Relaxed crystal structures

TbOCl (R-3m), relaxed in r2SCAN+rVV10:
{"group": "R-3m", "cell": {"a": 3.802, "c": 27.874}, "sites": [["Tb", "6c", 0, 0, 0.218], ["O", "6c", 0, 0, 0.1363], ["Cl", "6c", 0, 0, 0.3867]]}

TbOI (P4/nmm), relaxed in r2SCAN+rVV10:
{"group": "P4/nmm", "origin": 2, "cell": {"a": 3.929, "c": 9.189}, "sites": [["Tb", "2c", 0.25, 0.25, 0.1197], ["O", "2a", 0.75, 0.25, 0], ["I", "2c", 0.25, 0.25, 0.6755]]}

TbOBr (P4/nmm), relaxed in r2SCAN+rVV10:
{"group": "P4/nmm", "origin": 2, "cell": {"a": 3.842, "c": 8.169}, "sites": [["Tb", "2c", 0.25, 0.25, 0.1397], ["O", "2a", 0.75, 0.25, 0], ["Br", "2c", 0.25, 0.25, 0.6631]]}

TbOBr (R-3m), relaxed in r2SCAN+rVV10:
{"group": "R-3m", "cell": {"a": 3.833, "c": 29.684}, "sites": [["Tb", "6c", 0, 0, 0.2146], ["O", "6c", 0, 0, 0.138], ["Br", "6c", 0, 0, 0.3873]]}

Tb2CdO2Cl4 (P-3m1), relaxed in r2SCAN+rVV10:
{"group": "P-3m1", "cell": {"a": 3.808, "c": 15.131}, "sites": [["Tb", "2d", "1/3", "2/3", 0.0944], ["O", "2d", "1/3", "2/3", 0.9442], ["Cl", "2c", 0, 0, 0.2084], ["Cl", "2d", "1/3", "2/3", 0.4043], ["Cd", "1b", 0, 0, 0.5]]}

Tb5O4I3Cl4 (R-3), relaxed in r2SCAN+rVV10:
{"group": "R-3", "cell": {"a": 7.59, "c": 50.533}, "sites": [["Tb", "6c", 0, 0, 0.305], ["Tb", "18f", 0.1669, 0.3332, 0.0284], ["Tb", "6c", 0, 0, 0.1672], ["O", "6c", 0, 0, 0.3501], ["O", "18f", 0.1667, 0.3332, 0.9833], ["Cl", "6c", 0, 0, 0.0629], ["Cl", "18f", 0.4982, 0.0001, 0.0626], ["I", "18f", 0.3462, -0.0031, 0.5347]]}

Tb5O4I3Cl4 (P3), relaxed in r2SCAN+rVV10:
{"group": "P3", "cell": {"a": 7.59, "c": 16.854}, "sites": [["Tb", "1c", "2/3", "1/3", 0.085], ["Tb", "1b", "1/3", "2/3", 0.9153], ["Tb", "3d", 0.1669, 0.3332, 0.0852], ["Tb", "3d", 0.8331, 0.6668, 0.9151], ["Tb", "1a", 0, 0, 0.5002], ["Tb", "1c", "2/3", "1/3", 0.5002], ["O", "1c", "2/3", "1/3", 0.9499], ["O", "1b", "1/3", "2/3", 0.0504], ["O", "3d", 0.1666, 0.3331, 0.95], ["O", "3d", 0.8333, 0.6668, 0.0503], ["Cl", "1a", 0, 0, 0.1886], ["Cl", "1a", 0, 0, 0.8116], ["Cl", "3d", 0.4983, 0.0001, 0.1877], ["Cl", "3d", 0.5017, -0.0002, 0.8126], ["I", "3d", 0.6814, 0.6673, 0.6042], ["I", "3d", 0.9858, 0.6673, 0.3962]]}

Tb4O3Cl6 (P-31m), relaxed in r2SCAN+rVV10:
{"group": "P-31m", "cell": {"a": 6.628, "c": 15.248}, "sites": [["Tb", "6k", 0.3332, 0, 0.0932], ["Tb", "2d", "1/3", "2/3", 0.5], ["O", "6k", 0.3333, 0, 0.9447], ["Cl", "2e", 0, 0, 0.206], ["Cl", "4h", "1/3", "2/3", 0.2057], ["Cl", "6k", 0.3455, 0, 0.4018]]}

Tb4CdO4Cl6 (P-3m1), relaxed in vdW-DF-cx:
{"group": "P-3m1", "cell": {"a": 3.8, "c": 24.803}, "sites": [["Tb", "2d", "2/3", "1/3", 0.1321], ["Tb", "2c", 0, 0, 0.2473], ["O", "2d", "2/3", "1/3", 0.2238], ["O", "2c", 0, 0, 0.1557], ["Cl", "2d", "1/3", "2/3", 0.0625], ["Cl", "2d", "1/3", "2/3", 0.317], ["Cl", "2d", "2/3", "1/3", 0.4412], ["Cd", "1b", 0, 0, 0.5]]}

Tb4MgO4Cl6 (P-3m1), relaxed in r2SCAN:
{"group": "P-3m1", "cell": {"a": 3.796, "c": 25.202}, "sites": [["Tb", "2d", "2/3", "1/3", 0.1341], ["Tb", "2c", 0, 0, 0.2482], ["O", "2d", "2/3", "1/3", 0.2248], ["O", "2c", 0, 0, 0.1575], ["Cl", "2d", "1/3", "2/3", 0.065], ["Cl", "2d", "1/3", "2/3", 0.3173], ["Cl", "2d", "2/3", "1/3", 0.448], ["Mg", "1b", 0, 0, 0.5]]}

Tb6MgO6Cl8 (P-3m1), relaxed in r2SCAN:
{"group": "P-3m1", "cell": {"a": 3.802, "c": 34.789}, "sites": [["Tb", "2d", "1/3", "2/3", 0.0413], ["Tb", "2c", 0, 0, 0.2354], ["Tb", "2d", "2/3", "1/3", 0.3179], ["O", "2d", "1/3", "2/3", 0.9756], ["O", "2c", 0, 0, 0.301], ["O", "2d", "2/3", "1/3", 0.2523], ["Cl", "2c", 0, 0, 0.0912], ["Cl", "2d", "1/3", "2/3", 0.1854], ["Cl", "2d", "1/3", "2/3", 0.3679], ["Cl", "2d", "2/3", "1/3", 0.4624], ["Mg", "1b", 0, 0, 0.5]]}

Tb8MgO8Cl10 (P-3m1), relaxed in r2SCAN:
{"group": "P-3m1", "cell": {"a": 3.806, "c": 44.375}, "sites": [["Tb", "2d", "2/3", "1/3", 0.076], ["Tb", "2c", 0, 0, 0.1407], ["Tb", "2d", "1/3", "2/3", 0.2927], ["Tb", "2d", "2/3", "1/3", 0.3573], ["O", "2d", "2/3", "1/3", 0.1274], ["O", "2c", 0, 0, 0.0893], ["O", "2d", "1/3", "2/3", 0.3441], ["O", "2d", "2/3", "1/3", 0.3059], ["Cl", "2d", "1/3", "2/3", 0.0369], ["Cl", "2d", "1/3", "2/3", 0.1798], ["Cl", "2c", 0, 0, 0.2535], ["Cl", "2c", 0, 0, 0.3965], ["Cl", "2d", "2/3", "1/3", 0.4706], ["Mg", "1b", 0, 0, 0.5]]}

Tb6MgO6Cl8 (P-3m1), relaxed in r2SCAN+rVV10:
{"group": "P-3m1", "cell": {"a": 3.787, "c": 33.616}, "sites": [["Tb", "2d", "1/3", "2/3", 0.0427], ["Tb", "2c", 0, 0, 0.2346], ["Tb", "2d", "2/3", "1/3", 0.32], ["O", "2d", "1/3", "2/3", 0.9748], ["O", "2c", 0, 0, 0.3025], ["O", "2d", "2/3", "1/3", 0.2521], ["Cl", "2c", 0, 0, 0.0943], ["Cl", "2d", "1/3", "2/3", 0.183], ["Cl", "2d", "1/3", "2/3", 0.3717], ["Cl", "2d", "2/3", "1/3", 0.4611], ["Mg", "1b", 0, 0, 0.5]]}

Tb6MgO6Cl8 (P-4m2), relaxed in r2SCAN+rVV10:
{"group": "P-4m2", "cell": {"a": 3.862, "c": 25.502}, "sites": [["Tb", "2g", 0, 0.5, 0.0447], ["Tb", "2g", 0, 0.5, 0.7823], ["Tb", "2g", 0, 0.5, 0.3069], ["O", "1a", 0, 0, 0], ["O", "1b", 0.5, 0.5, 0], ["O", "2e", 0, 0, 0.2624], ["O", "2f", 0.5, 0.5, 0.2623], ["Cl", "2g", 0, 0.5, 0.9028], ["Cl", "2g", 0, 0.5, 0.1652], ["Cl", "2g", 0, 0.5, 0.6381], ["Cl", "2g", 0, 0.5, 0.4482], ["Mg", "1d", 0, 0, 0.5]]}
